Relaxed surfaces of LiSrP (P63/mmc)

Miller indices refer to the conventional cell with roughly a = 4.3 Å, c = 8.0 Å. A slab's termination, or an adsorbate's site, needn't be the most stable one. Unless it was free, the lattice is the bulk crystal's, which may come from another functional.

A (10-10) slab (8 Li, 8 P and 8 Sr atoms), relaxed in r2SCAN+rVV10:
24
Lattice="4.3621 0 0 0 8.0065 0 0 0 31.77" pbc="T T F"
Li 2.181 2.002 7.742
P 0 2.002 8.986
Sr 2.181 0.024 10.252
Sr 2.181 3.979 10.252
Li 0 2.002 11.487
P 0 6.005 11.457
P 2.181 2.002 12.735
Li 2.181 6.005 12.725
Sr 0 4.011 13.996
Sr 0 7.999 13.996
Li 2.181 2.002 15.254
P 2.181 6.005 15.258
P 0 2.002 16.512
Li 0 6.005 16.516
Sr 2.181 0.008 17.774
Sr 2.181 3.995 17.774
Li 0 2.002 19.045
P 0 6.005 19.035
P 2.181 2.002 20.313
Li 2.181 6.005 20.283
Sr 0 4.028 21.518
Sr 0 7.982 21.518
P 2.181 6.005 22.784
Li 0 6.005 24.028

A (10-11) slab (20 Li, 20 P and 20 Sr atoms), relaxed in r2SCAN+rVV10:
60
Lattice="8.7242 0 0 2.181 8.8529 0 0 0 32.4824" pbc="T T F"
Sr 8.776 3.736 8.022
Li 2.281 1.159 8.093
Li 6.406 1.368 8.104
P 8.713 0.886 8.991
P 4.355 0.859 9.207
Li 4.348 3.705 9.2
Sr 4.387 7.084 9.501
Sr 8.709 7.342 9.461
P 6.626 4.946 9.596
P 2.116 4.996 9.639
Li 8.726 4.541 10.963
Sr 2.222 2.131 11.163
Sr 6.501 2.14 11.194
Li 2.192 8.618 11.357
Li 6.536 8.623 11.463
P 4.349 8.032 12.509
P 8.738 7.97 12.474
Sr 2.321 5.611 12.76
Sr 6.399 5.617 12.755
P 8.723 3.323 13.133
P 4.364 3.23 13.194
Li 2.178 2.716 14.281
Li 6.547 2.821 14.332
Sr 8.685 0.393 14.524
Sr 4.4 0.402 14.598
Li 8.727 6.766 14.689
Li 4.357 6.971 14.83
P 6.533 6.344 15.9
P 2.187 6.393 15.927
Sr 4.332 4.027 16.232
Sr 8.754 4.007 16.25
P 2.175 1.641 16.555
P 6.553 1.69 16.583
Li 8.729 1.063 17.653
Li 4.36 1.268 17.793
Sr 8.686 7.632 17.884
Sr 4.402 7.64 17.958
Li 6.539 5.213 18.15
Li 2.184 5.318 18.201
P 4.363 4.711 19.349
P 8.723 4.804 19.288
Sr 2.041 2.423 19.722
Sr 6.687 2.417 19.727
P 0.013 0.002 19.973
P 4.349 0.064 20.008
Li 8.731 8.264 21.02
Li 4.351 8.269 21.126
Sr 2.14 5.903 21.319
Sr 6.585 5.894 21.288
Li 4.36 3.493 21.519
P 2.246 3.038 22.843
P 6.46 3.088 22.887
Sr 4.377 0.692 23.021
Sr 8.699 0.95 22.981
Li 8.738 4.328 23.282
P 8.731 7.175 23.275
P 4.373 7.148 23.491
Li 6.68 6.666 24.378
Li 2.081 6.875 24.389
Sr 4.31 4.298 24.46

A (10-12) slab (10 Li, 10 P and 10 Sr atoms), relaxed in r2SCAN+rVV10:
30
Lattice="4.3621 0 0 0 11.0085 0 0 0 27.3059" pbc="T T F"
Li 2.181 0.251 7.553
P 0 6.09 7.995
Sr 2.181 8.144 8.002
Sr 0 3.012 8.386
P 0 10.824 8.477
Li 2.181 5.236 8.617
Li 0 8.898 10.26
P 2.181 3.427 10.449
Sr 2.181 0.259 10.843
Sr 0 5.854 10.974
Li 0 2.609 11.44
P 2.181 8.184 11.359
P 0 0.911 13.196
Li 2.181 6.467 13.251
Sr 2.181 3.23 13.653
Sr 0 8.735 13.653
P 0 5.549 14.11
Li 2.181 11.003 14.055
Li 0 3.852 15.866
P 2.181 9.286 15.947
Sr 0 0.606 16.331
Sr 2.181 6.202 16.463
P 2.181 3.034 16.857
Li 0 8.571 17.046
Li 2.181 1.225 18.688
P 0 6.645 18.829
Sr 0 3.449 18.919
P 0 0.371 19.311
Sr 2.181 9.325 19.304
Li 2.181 6.21 19.753

A (11-20) slab (20 Li, 20 P and 20 Sr atoms), relaxed in r2SCAN+rVV10:
60
Lattice="7.5554 0 0 0 16.0129 0 0 0 24.1242" pbc="T T F"
Li 3.767 0.026 6.685
Li 3.767 4.029 6.685
Li 3.767 8.032 6.685
Li 3.767 12.035 6.685
P 5.141 2.027 7.57
P 2.392 6.03 7.57
P 5.141 10.034 7.57
P 2.392 14.037 7.57
Sr 7.544 0.026 7.846
Sr 7.544 4.029 7.846
Sr 7.544 8.032 7.846
Sr 7.544 12.035 7.846
Sr 3.767 0.026 9.785
P 1.195 2.027 9.847
Sr 3.767 4.029 9.785
P 6.338 6.03 9.847
Sr 3.767 8.032 9.785
P 1.195 10.034 9.847
Sr 3.767 12.035 9.785
P 6.338 14.037 9.847
Li 6.243 2.027 9.887
Li 1.29 6.03 9.887
Li 6.243 10.034 9.887
Li 1.29 14.037 9.887
Sr 7.544 0.026 12.024
Li 2.489 2.027 12.024
P 4.977 2.027 12.024
Sr 7.544 4.029 12.024
P 2.556 6.03 12.024
Li 5.044 6.03 12.024
Sr 7.544 8.032 12.024
Li 2.489 10.034 12.024
P 4.977 10.034 12.024
Sr 7.544 12.035 12.024
P 2.556 14.037 12.024
Li 5.044 14.037 12.024
P 1.195 2.027 14.2
Li 6.243 2.027 14.16
Li 1.29 6.03 14.16
P 6.338 6.03 14.2
P 1.195 10.034 14.2
Li 6.243 10.034 14.16
Li 1.29 14.037 14.16
P 6.338 14.037 14.2
Sr 3.767 0.026 14.262
Sr 3.767 4.029 14.262
Sr 3.767 8.032 14.262
Sr 3.767 12.035 14.262
Sr 7.544 0.026 16.202
Sr 7.544 4.029 16.202
Sr 7.544 8.032 16.202
Sr 7.544 12.035 16.202
P 5.141 2.027 16.477
P 2.392 6.03 16.477
P 5.141 10.034 16.477
P 2.392 14.037 16.477
Li 3.767 0.026 17.363
Li 3.767 4.029 17.363
Li 3.767 8.032 17.363
Li 3.767 12.035 17.363
